Relaxed structures from a DFT study of these cases:
- an O vacancy with added NH near the interface of amorphous SiO2 on amorphous InGaZnO4
- an O vacancy near the interface of amorphous SiO2 on amorphous InGaZnO4

They can include metastable forms and reference structures, such as a clean host or a free molecule. Learned potentials proposed many of the starting structures, and made any amorphous part.

A periodic cell (Ga20HIn20NO149Si35Zn20), relaxed in HSE06:
246
Lattice="11 0 0 0 11 0 0 0 26.3236" pbc="T T T"
O 4.747 10.345 0.018
Si 9.301 10.099 0.066
O 7.611 9.993 0.159
O 9.747 0.575 0.346
O 6.706 1.922 0.405
O 1.556 7.524 0.518
Zn 8.835 2.169 0.571
O 4.637 3.795 0.555
Zn 0.447 5.833 0.553
Ga 6.265 0.184 0.711
O 2.167 2.531 0.709
O 2.125 10.477 0.818
In 5.395 5.828 0.914
O 9.545 6.082 0.973
O 6.665 7.472 1.098
O 9.992 9.087 1.156
In 8.635 7.622 1.873
Ga 0.926 8.765 1.906
Zn 3.003 3.903 1.971
O 9.047 3.267 2.133
In 1.923 1.05 2.19
O 1.061 4.773 2.16
O 6.048 10.814 2.473
O 4.315 5.449 2.668
Zn 4.616 9.43 2.72
Ga 10.684 3.653 2.817
O 2.71 8.51 2.834
O 10.955 7.545 3.086
O 0.735 10.287 3.143
O 5.974 2.878 3.162
O 0.435 2.047 3.261
O 3.132 2.543 3.42
Zn 7.847 2.578 3.446
O 3.522 10.975 3.359
O 8.147 8.577 3.633
Zn 3.663 7.033 3.737
Ga 5.556 4.547 3.789
Zn 7.451 10.356 3.808
O 7.008 5.667 3.906
Zn 0.798 5.953 3.855
In 5.047 1.248 4.036
O 8.55 0.917 4.183
Ga 2.248 9.894 4.151
O 5.124 8.268 4.263
O 10.322 4.609 4.418
In 10.632 0.665 4.605
Zn 6.846 7.453 4.829
In 9.939 8.231 4.776
O 2.396 6.204 4.925
Ga 2.54 2.217 5.154
O 6.234 10.943 5.262
O 1.704 0.578 5.415
O 4.766 4.612 5.44
In 8.388 4.981 5.372
O 7.306 3.203 5.532
O 2.579 9.081 5.716
O 10.155 9.986 5.727
O 8.608 6.98 5.829
O 4.211 1.853 5.928
Zn 5.103 9.397 5.949
O 1.801 3.633 6.066
O 0.194 7.142 6.11
O 10.137 1.932 6.23
Zn 10.863 3.736 6.197
In 7.955 1.288 6.304
Ga 3.115 4.972 6.251
Ga 1.927 7.554 6.473
Ga 5.606 3.548 6.76
O 6.255 8.018 6.903
O 9.486 4.818 7.253
In 2.071 10.547 7.289
O 3.1 6.454 7.385
Ga 9.985 6.689 7.467
O 4.252 10.171 7.538
O 6.168 1.906 7.562
Ga 4.586 0.978 7.726
O 6.595 4.912 7.67
Zn 9.941 9.985 7.655
O 3.915 3.969 7.771
O 7.948 10.699 7.783
Zn 5.457 6.537 8.046
Ga 7.485 8.866 7.973
Zn 10.523 1.788 8.236
O 9.216 8.227 8.213
O 1.647 8.665 8.217
O 8.615 2.235 8.337
O 0.346 0.046 8.389
O 2.838 1.298 8.378
Ga 2.559 3.099 8.625
Ga 7.976 3.994 8.592
O 0.719 3.322 8.829
O 0.329 6.234 8.753
Ga 7.103 1.232 9.241
In 2.279 7.005 9.347
O 4.511 7.536 9.427
O 5.221 0.607 9.611
Ga 10.789 4.742 9.636
O 6.886 8.924 9.715
In 4.826 9.542 9.731
O 6.873 3.07 9.916
O 8.939 4.932 9.883
Zn 0.948 9.617 9.964
O 3.387 3.074 10.377
Zn 5.238 3.773 10.613
O 6.14 5.641 10.724
O 2.94 10.07 10.706
O 7.783 0.56 10.835
O 10.331 10.281 10.794
In 3.176 1.073 10.922
N 3.083 5.877 10.9
In 8.411 9.518 10.98
O 1.321 8.074 11.195
Ga 7.917 5.694 11.283
Ga 4.751 6.698 11.258
O 9.809 2.45 11.403
O 0.433 4.95 11.352
Zn 2.291 4.205 11.55
H 2.567 6.352 11.641
O 8.88 7.204 11.716
Ga 10.61 0.834 11.774
In 7.799 2.464 11.805
O 1.317 1.541 11.896
O 4.776 8.426 12.052
O 5.706 2.504 12.244
In 0.12 6.878 12.382
Zn 10.457 3.825 12.623
O 7.746 4.45 12.643
In 2.698 8.871 12.745
O 7.596 9.409 12.901
O 3.614 1.143 13.013
O 4.586 5.571 13.192
O 9.954 0.003 13.36
O 2.21 6.802 13.449
O 5.932 0.117 13.546
Si 5.126 1.526 13.464
O 2.403 4.109 13.5
Ga 5.768 9.14 13.521
Zn 8.509 7.814 13.619
O 10.234 5.49 13.69
O 10.394 8.36 13.704
Zn 7.922 0.123 13.79
O 1.384 10.112 13.773
In 1.891 2.009 13.95
O 8.231 2.01 14.03
In 6.065 4.217 13.957
Si 3.124 5.531 13.955
O 10.849 2.64 14.119
Si 10.843 9.853 14.131
O 6.642 7.71 14.476
O 4.103 9.198 14.499
O 5.214 2.504 14.713
Si 9.478 2.496 14.973
Si 9.769 5.408 15.229
O 9.094 3.974 15.531
O 8.674 6.607 15.47
O 6.401 5.26 15.621
O 3.367 5.597 15.551
Si 7.024 6.697 15.697
O 10.346 10.006 15.685
O 2.143 1.931 15.92
Si 4.083 9.655 16.069
O 9.746 1.517 16.224
O 0.053 5.62 16.162
O 5.396 10.582 16.247
O 2.765 10.451 16.52
O 7.898 10.76 16.474
Si 9.508 10.981 16.654
Si 2.479 0.947 17.114
O 4.383 3.704 17.083
Si 3.578 5.083 17.063
O 6.691 7.359 17.125
O 4.275 8.42 17.075
Si 6.505 0.168 17.241
O 6.302 1.762 17.415
O 2.091 4.919 17.707
Si 0.578 5.479 17.667
Si 5.273 7.465 17.903
O 3.782 1.373 17.999
Si 4.946 2.491 17.956
O 4.454 6.085 17.996
O 1.266 0.896 18.179
O 9.931 10.726 18.18
O 0.542 6.978 18.286
O 10.575 4.526 18.509
O 6.442 10.5 18.712
Si 10.934 0.679 19.031
O 10.098 2.039 19.278
O 5.319 3.051 19.435
O 5.711 8.062 19.352
O 2.571 8.106 19.593
Si 1.132 7.374 19.72
Si 10.333 3.546 19.767
Si 5.842 9.595 19.899
O 4.316 9.954 20.323
O 0.301 0.014 20.444
O 3.102 3.992 20.47
O 0.146 8.386 20.502
O 1.331 6.022 20.567
O 0.636 3.513 20.708
Si 4.683 3.824 20.682
O 9.083 4.06 20.677
O 5.253 5.332 20.867
Si 3.312 8.812 20.855
Si 1.755 4.574 21.108
O 6.7 9.792 21.242
Si 0.602 9.71 21.328
O 4.032 7.641 21.724
O 2.167 9.555 21.717
O 4.948 2.99 22.036
Si 5.001 6.394 22.057
Si 8.801 3.952 22.264
O 6.46 6.957 22.406
O 7.524 3.02 22.541
O 1.895 4.747 22.7
O 10.81 9.818 22.709
O 8.882 8.037 22.811
Si 6.74 10.364 22.772
O 6.061 0.825 22.896
Si 6.096 2.423 23.009
O 10.139 3.427 22.996
O 8.523 5.41 22.962
O 8.321 10.601 23.075
Si 7.843 6.873 23.189
O 4.356 5.571 23.321
Si 9.415 9.465 23.388
O 6.088 9.354 23.824
Si 2.908 5.081 23.895
O 5.765 2.896 24.523
Si 10.552 3.474 24.563
O 2.367 6.367 24.737
O 0.72 2.393 24.822
O 2.958 3.716 24.777
O 7.579 6.913 24.796
O 9.661 9.398 24.973
O 2.959 0.944 25.102
O 10.878 4.967 25.147
O 2.821 9.114 25.076
O 9.121 3.215 25.317
Si 2.231 2.393 25.418
In 8.691 5.291 25.644
In 6.199 8.46 25.617
Si 2.754 7.607 25.709
Si 3.147 10.509 25.883
Si 5.938 3.239 26.091
O 4.307 7.314 26.183
O 6.865 4.576 26.311

A periodic cell (Ga20HIn20NO149Si35Zn20), relaxed in HSE06:
246
Lattice="11 0 0 0 11 0 0 0 26.3236" pbc="T T T"
Si 9.305 10.075 0.086
O 7.615 9.97 0.172
O 9.755 0.549 0.375
O 6.715 1.901 0.413
O 1.552 7.502 0.515
Zn 8.845 2.148 0.573
O 4.644 3.766 0.554
Zn 0.435 5.813 0.578
Ga 6.267 0.161 0.705
O 2.167 2.504 0.71
O 2.143 10.459 0.801
In 5.393 5.804 0.915
O 9.53 6.055 0.985
O 6.656 7.454 1.107
O 9.987 9.053 1.169
In 8.62 7.601 1.88
Ga 0.924 8.724 1.913
Zn 2.992 3.884 1.965
In 1.897 1.011 2.183
O 9.051 3.23 2.154
O 1.046 4.739 2.177
O 6.031 10.785 2.464
O 4.313 5.419 2.668
Zn 4.594 9.394 2.725
Ga 10.683 3.618 2.848
O 2.703 8.473 2.844
O 10.96 7.488 3.08
O 0.736 10.263 3.104
O 5.984 2.858 3.174
O 0.435 2.016 3.299
O 3.496 10.943 3.344
O 3.112 2.536 3.416
Zn 7.846 2.512 3.438
O 8.159 8.562 3.652
Ga 5.541 4.524 3.797
Zn 3.651 7.001 3.757
Zn 7.405 10.315 3.832
O 7.004 5.628 3.924
Zn 0.797 5.91 3.889
In 5.022 1.217 3.983
O 8.546 0.86 4.207
Ga 2.218 9.864 4.16
O 5.129 8.227 4.26
O 10.341 4.535 4.479
In 10.622 0.631 4.634
In 9.953 8.175 4.769
O 2.405 6.133 4.926
Zn 6.838 7.415 4.856
Ga 2.529 2.208 5.145
O 6.164 10.92 5.245
O 1.718 0.561 5.374
In 8.399 4.955 5.374
O 4.742 4.594 5.454
O 7.279 3.187 5.577
O 2.601 9.019 5.712
O 10.547 9.854 5.702
O 8.6 6.962 5.822
O 4.234 1.895 5.857
Zn 5.066 9.337 5.952
O 0.186 7.037 6.106
O 1.837 3.56 6.232
In 7.907 1.274 6.322
O 10.087 1.875 6.292
Zn 10.85 3.669 6.303
Ga 3.121 4.975 6.281
Ga 1.883 7.538 6.545
Ga 5.625 3.552 6.741
O 6.257 7.987 6.926
In 1.973 10.486 7.242
O 9.446 4.8 7.279
O 2.969 6.367 7.445
O 8.181 10.549 7.418
Ga 9.999 6.646 7.496
O 4.252 10.18 7.523
Ga 4.472 1.003 7.573
O 6.103 1.854 7.573
Zn 10.036 9.847 7.577
O 6.585 4.94 7.651
O 3.967 3.866 7.888
Ga 7.533 8.891 7.875
O 2.72 1.264 8.109
O 9.214 8.155 8.246
O 1.612 8.628 8.214
Zn 10.333 1.669 8.319
O 8.453 2.258 8.435
Zn 5.744 6.647 8.36
O 0.298 10.993 8.443
Ga 2.37 3.007 8.452
Ga 7.932 4.054 8.597
O 0.544 3.258 8.767
O 0.335 6.197 8.793
Ga 6.77 1.524 9.357
In 2.305 6.938 9.427
O 4.406 7.677 9.411
Ga 10.754 4.71 9.637
O 6.862 9.203 9.572
In 4.75 9.647 9.634
O 5.006 0.739 9.659
O 6.553 3.336 9.911
Zn 4.729 4.117 9.877
O 8.928 4.881 9.918
Zn 0.926 9.652 9.998
O 3.047 2.961 10.259
O 6.418 6.284 10.411
N 3.543 5.595 10.575
O 7.628 0.759 10.79
O 2.882 10.128 10.752
In 8.351 9.766 10.876
O 10.32 10.409 10.871
In 3.291 1.091 11.05
O 1.391 8.021 11.122
Ga 7.982 5.86 11.225
Ga 4.853 6.807 11.232
O 0.428 4.925 11.353
H 3.126 5.243 11.421
O 9.735 2.505 11.48
Zn 1.831 3.63 11.597
O 9.062 7.252 11.702
In 7.683 2.644 11.775
Ga 10.601 0.934 11.898
O 1.314 1.677 12.011
O 4.78 8.496 12.067
O 5.69 2.475 12.356
In 0.176 6.889 12.381
O 7.652 4.608 12.563
Zn 10.28 3.914 12.689
In 2.721 8.875 12.732
O 7.605 9.517 12.792
O 3.607 1.135 13.144
O 4.594 5.657 13.121
O 2.446 4.106 13.421
O 2.21 6.806 13.384
O 9.97 0.058 13.451
Zn 8.557 7.934 13.512
Ga 5.788 9.193 13.525
Si 5.134 1.539 13.584
O 5.947 0.131 13.686
O 10.217 5.544 13.719
O 10.442 8.391 13.727
O 1.406 10.14 13.745
Zn 7.934 0.208 13.787
In 5.99 4.243 13.91
Si 3.129 5.547 13.874
O 8.238 2.102 14.04
In 1.911 2.065 14.101
O 10.853 2.704 14.153
Si 10.88 9.879 14.166
O 6.749 7.79 14.403
O 4.119 9.197 14.522
O 5.179 2.551 14.808
Si 9.477 2.547 15.011
Si 9.771 5.465 15.269
O 6.399 5.34 15.527
O 3.384 5.546 15.478
O 8.697 6.661 15.538
O 9.106 4.025 15.577
Si 7.051 6.763 15.645
O 10.417 10.033 15.73
O 2.088 2.029 16.066
Si 4.08 9.687 16.08
O 9.749 1.542 16.241
O 0.081 5.66 16.167
O 5.412 10.575 16.294
O 2.777 10.537 16.481
O 7.927 10.765 16.477
Si 9.534 0 16.671
Si 3.6 5.086 17.015
O 6.641 7.452 17.041
O 4.416 3.717 17.097
O 4.202 8.466 17.113
Si 2.493 0.981 17.19
Si 6.539 0.168 17.26
O 6.335 1.763 17.427
O 2.12 4.936 17.676
Si 0.609 5.499 17.668
O 4.468 6.106 17.931
Si 5.252 7.504 17.87
O 3.817 1.393 18.041
Si 4.987 2.506 17.967
O 9.942 10.744 18.2
O 1.312 0.85 18.281
O 0.579 6.991 18.303
O 10.61 4.54 18.511
O 6.494 10.507 18.734
Si 10.938 0.678 19.077
O 10.117 2.054 19.282
O 5.723 8.065 19.326
O 5.372 3.072 19.441
O 2.607 8.117 19.612
Si 1.174 7.375 19.737
Si 10.354 3.562 19.767
Si 5.876 9.587 19.9
O 4.357 9.963 20.335
O 0.247 0.011 20.504
O 3.121 3.953 20.462
O 0.185 8.376 20.529
O 1.388 6.016 20.567
O 0.652 3.516 20.712
Si 4.705 3.824 20.685
O 9.106 4.077 20.682
O 5.236 5.346 20.869
Si 3.342 8.832 20.87
Si 1.787 4.56 21.105
O 6.737 9.757 21.246
Si 0.619 9.706 21.359
O 4.052 7.661 21.75
O 2.195 9.592 21.716
O 4.977 2.991 22.038
Si 5.008 6.399 22.069
Si 8.822 3.949 22.267
O 6.476 6.944 22.407
O 7.55 3.007 22.537
O 1.925 4.726 22.698
O 8.899 8.019 22.826
O 10.851 9.775 22.755
Si 6.774 10.347 22.769
O 6.093 0.81 22.877
Si 6.122 2.407 23.003
O 10.158 3.423 23
O 8.533 5.397 22.982
O 8.356 10.587 23.073
Si 7.853 6.862 23.2
O 4.372 5.57 23.335
Si 9.437 9.444 23.407
O 6.122 9.344 23.828
Si 2.924 5.066 23.901
O 5.789 2.868 24.522
Si 10.563 3.459 24.57
O 2.368 6.348 24.735
O 0.731 2.377 24.822
O 2.97 3.701 24.784
O 7.579 6.9 24.806
O 9.664 9.378 24.993
O 2.974 0.93 25.09
O 2.828 9.091 25.065
O 10.883 4.95 25.162
O 9.131 3.192 25.319
Si 2.243 2.374 25.418
In 8.695 5.273 25.642
In 6.196 8.445 25.621
Si 2.753 7.588 25.708
Si 3.158 10.49 25.867
Si 5.948 3.216 26.091
O 4.305 7.293 26.187
O 6.871 4.555 26.313
O 4.762 10.321 26.315

A periodic cell (Ga20In20O150Si35Zn20), relaxed in r2SCAN:
245
Lattice="11 0 0 0 11 0 0 0 26.3236" pbc="T T T"
O 4.721 10.306 0.03
O 7.7 10.098 0.134
Si 9.366 10.101 0.093
O 6.731 1.903 0.408
O 9.932 0.577 0.516
Zn 8.768 2.137 0.536
Zn 0.489 5.764 0.498
O 1.574 7.456 0.49
O 1.974 2.449 0.629
O 4.584 3.723 0.577
Ga 6.24 0.169 0.698
O 1.998 10.388 0.683
O 9.596 6.038 0.942
In 5.404 5.816 0.994
O 6.713 7.463 1.095
O 10.023 9.031 1.115
In 0.859 0.881 1.549
Zn 2.881 3.746 1.943
In 8.689 7.548 1.911
Ga 0.922 8.659 1.905
O 9.009 3.338 1.995
O 1.036 4.769 2.135
O 6.045 10.824 2.443
O 4.199 5.513 2.633
Zn 4.567 9.506 2.714
Ga 10.606 3.728 2.775
O 2.646 8.589 2.782
O 0.573 10.311 3.024
O 0.368 2.095 3.149
O 5.959 2.961 3.057
O 10.869 7.505 3.066
Zn 7.799 2.685 3.336
O 3.572 0.014 3.431
O 3.306 2.85 3.568
O 8.121 8.626 3.571
Zn 3.554 7.089 3.693
Zn 7.494 10.422 3.715
Ga 5.372 4.557 3.77
O 6.891 5.667 3.794
Zn 0.707 5.936 3.903
O 8.544 1.036 4.008
In 4.998 1.37 3.99
Ga 2.153 10.098 4.034
O 5.058 8.29 4.204
O 10.218 4.591 4.403
In 10.566 0.771 4.609
Zn 6.782 7.476 4.716
In 9.892 8.264 4.788
O 2.32 6.228 4.884
Ga 2.506 2.317 5.105
O 6.287 0.055 5.179
O 1.601 0.719 5.337
In 8.227 5.013 5.353
O 7.167 3.218 5.508
O 4.704 4.735 5.463
O 1.979 9.135 5.539
O 8.478 7.017 5.74
O 9.89 10.091 5.652
Zn 5.139 9.493 5.791
O 4.187 1.999 5.949
O 1.701 3.662 6.111
O 0.08 7.035 6.056
In 7.832 1.297 6.181
Zn 10.759 3.763 6.243
Ga 3.023 5.011 6.226
O 9.951 1.968 6.269
Ga 1.792 7.584 6.454
Ga 5.482 3.549 6.743
O 6.195 8.105 6.806
O 4.027 10.267 7.094
O 9.347 4.831 7.223
In 1.931 10.563 7.188
O 3.042 6.51 7.318
Ga 9.958 6.65 7.49
Ga 4.497 0.934 7.634
O 6.108 1.881 7.556
O 6.478 5.016 7.562
Zn 9.833 10.034 7.574
O 3.832 4.034 7.823
Zn 5.246 6.666 7.846
O 7.846 10.711 7.755
Ga 7.434 8.82 7.933
O 9.197 8.238 8.134
O 1.515 8.668 8.119
O 0.216 0.082 8.334
Zn 10.352 1.819 8.297
O 2.764 1.28 8.379
Ga 7.835 4.112 8.549
O 8.481 2.306 8.552
Ga 2.438 3.099 8.599
O 0.367 6.163 8.68
O 0.588 3.314 8.805
Ga 7.027 0.981 9.052
O 4.351 7.65 9.222
In 2.352 7.027 9.374
O 5.168 0.406 9.459
Ga 10.751 4.772 9.676
O 6.928 8.862 9.693
Zn 0.606 9.431 9.744
O 6.535 3.434 9.816
O 8.872 5.065 9.833
Zn 4.938 4.451 10.136
In 4.93 9.368 10.084
O 3.274 3.075 10.325
In 3.172 1.053 10.722
O 10.224 10.285 10.748
O 7.637 0.546 10.756
O 3.391 5.644 10.751
O 1.19 7.976 10.854
O 3.034 10.023 10.857
O 6.025 5.986 11.047
In 8.354 9.471 11.052
Ga 7.835 5.913 11.231
O 9.802 2.463 11.325
In 7.766 2.613 11.255
O 0.504 4.935 11.368
Ga 10.582 0.844 11.649
Zn 2.319 4.21 11.595
O 8.761 7.409 11.717
O 1.317 1.395 11.78
Ga 4.463 6.563 12.064
O 4.995 8.513 12.173
O 8.176 4.478 12.44
O 6.076 2.497 12.507
In 0.671 6.873 12.485
Zn 10.26 3.936 12.585
In 2.897 9.208 12.806
O 3.735 1.088 12.853
O 2.741 7.147 12.991
O 7.681 9.618 13.076
O 9.986 0.128 13.341
O 4.837 5.113 13.293
Si 5.127 1.601 13.479
O 2.539 3.727 13.464
Zn 8.688 7.921 13.607
O 10.621 8.461 13.592
O 10.478 5.639 13.701
Ga 5.91 9.238 13.681
Zn 7.957 0.416 13.764
In 1.798 1.675 13.846
In 6.783 3.999 13.921
O 1.448 10.386 13.858
O 5.965 0.303 13.957
O 10.878 2.695 14.055
Si 10.89 9.973 14.093
O 8.207 2.257 14.311
Si 3.853 4.24 14.255
O 6.736 7.697 14.471
O 4.797 2.859 14.573
O 4.207 9.299 14.595
Si 9.62 2.615 15.064
Si 10.001 5.56 15.23
O 8.835 6.709 15.441
O 6.65 5.178 15.532
O 9.341 4.128 15.603
O 3.522 5.125 15.569
O 10.388 10.043 15.648
Si 7.168 6.671 15.653
O 2.374 1.802 15.811
O 0.274 5.771 16.172
Si 4.149 9.599 16.194
O 9.907 1.571 16.265
O 5.479 10.463 16.48
O 8.005 10.8 16.523
Si 9.611 0.025 16.66
O 2.81 10.351 16.669
Si 2.573 0.91 17.114
O 6.776 7.258 17.105
O 4.315 8.266 17.073
Si 3.682 4.938 17.166
O 4.498 3.579 17.288
Si 6.641 0.11 17.356
O 6.387 1.701 17.513
Si 0.685 5.521 17.698
O 2.181 4.916 17.794
Si 5.372 7.377 17.906
O 4.578 5.982 18.026
O 1.308 1.042 18.114
O 3.85 1.261 18.086
Si 5.033 2.354 18.138
O 10.061 10.729 18.176
O 0.622 7.006 18.337
O 10.629 4.552 18.464
O 6.664 10.461 18.837
Si 0.025 0.735 19.013
O 10.129 2.058 19.273
O 5.819 8.009 19.342
O 5.405 2.896 19.62
O 2.666 8.111 19.619
Si 10.364 3.579 19.732
Si 1.213 7.408 19.763
Si 5.971 9.523 19.946
O 4.442 9.922 20.334
O 0.468 0.078 20.413
O 3.159 4.027 20.415
O 0.232 8.446 20.516
O 9.095 4.09 20.623
O 1.387 6.062 20.628
O 0.673 3.55 20.669
Si 4.713 3.794 20.759
O 5.343 5.286 20.93
Si 3.409 8.811 20.883
Si 1.81 4.585 21.09
O 6.786 9.681 21.321
Si 0.708 9.776 21.322
O 4.107 7.621 21.749
O 2.268 9.583 21.734
Si 5.079 6.376 22.103
O 4.847 2.99 22.151
Si 8.787 3.979 22.209
O 6.526 6.978 22.449
O 7.457 3.111 22.493
O 1.972 4.679 22.684
O 10.871 9.912 22.673
O 6.1 0.83 22.834
Si 6.795 10.368 22.804
O 10.106 3.38 22.924
O 8.601 5.445 22.92
O 8.958 8.09 22.87
Si 6.08 2.425 23.024
O 8.371 10.657 23.096
Si 7.927 6.899 23.215
O 4.42 5.554 23.365
Si 9.495 9.543 23.386
Si 2.959 5.036 23.896
O 6.14 9.398 23.892
Si 10.538 3.397 24.487
O 5.777 2.84 24.555
O 0.721 2.305 24.676
O 2.376 6.311 24.718
O 2.976 3.665 24.773
O 7.66 6.902 24.821
O 2.865 9.049 25.025
O 9.806 9.564 24.964
O 2.969 0.899 25.061
O 10.874 4.871 25.112
O 9.11 3.099 25.247
Si 2.212 2.341 25.344
In 6.219 8.418 25.64
In 8.691 5.205 25.666
Si 2.783 7.552 25.691
Si 3.132 10.455 25.844
Si 5.902 3.212 26.123
O 4.339 7.264 26.159
O 6.831 4.555 26.318
